Relaxed surfaces of TaMoO4 (Cmmm)

Miller indices refer to the conventional cell with roughly a = 6.8 Å, b = 6.8 Å, c = 3.1 Å. A slab's termination, or an adsorbate's site, needn't be the most stable one. Unless it was free, the lattice is the bulk crystal's, which may come from another functional.

A (010) slab (8 Mo, 32 O and 8 Ta atoms), relaxed in r2SCAN:
48
Lattice="6.1631 0 0 0 6.7725 0 0 0 27.6844" pbc="T T F"
O 1.541 0 7.451
O 4.622 0 7.451
Ta 0 0 8.603
Ta 3.082 0 8.603
O 0 1.999 8.655
O 3.082 1.999 8.655
O 0 4.774 8.655
O 3.082 4.774 8.655
Mo 1.541 3.386 8.863
Mo 4.622 3.386 8.863
O 1.541 0 10
O 4.622 0 10
O 1.541 3.386 10.877
O 4.622 3.386 10.877
Mo 1.541 0 12.052
Mo 4.622 0 12.052
O 0 1.43 12.124
O 3.082 1.43 12.124
O 0 5.342 12.124
O 3.082 5.342 12.124
Ta 0 3.386 12.209
Ta 3.082 3.386 12.209
O 1.541 3.386 13.454
O 4.622 3.386 13.454
O 1.541 0 14.231
O 4.622 0 14.231
Ta 0 0 15.475
Ta 3.082 0 15.475
O 0 1.956 15.56
O 3.082 1.956 15.56
Mo 1.541 3.386 15.632
Mo 4.622 3.386 15.632
O 0 4.816 15.56
O 3.082 4.816 15.56
O 1.541 0 16.807
O 4.622 0 16.807
O 1.541 3.386 17.684
O 4.622 3.386 17.684
Mo 1.541 0 18.821
Mo 4.622 0 18.821
O 0 1.388 19.029
O 3.082 1.388 19.029
O 0 5.385 19.029
O 3.082 5.385 19.029
Ta 0 3.386 19.081
Ta 3.082 3.386 19.081
O 1.541 3.386 20.233
O 4.622 3.386 20.233
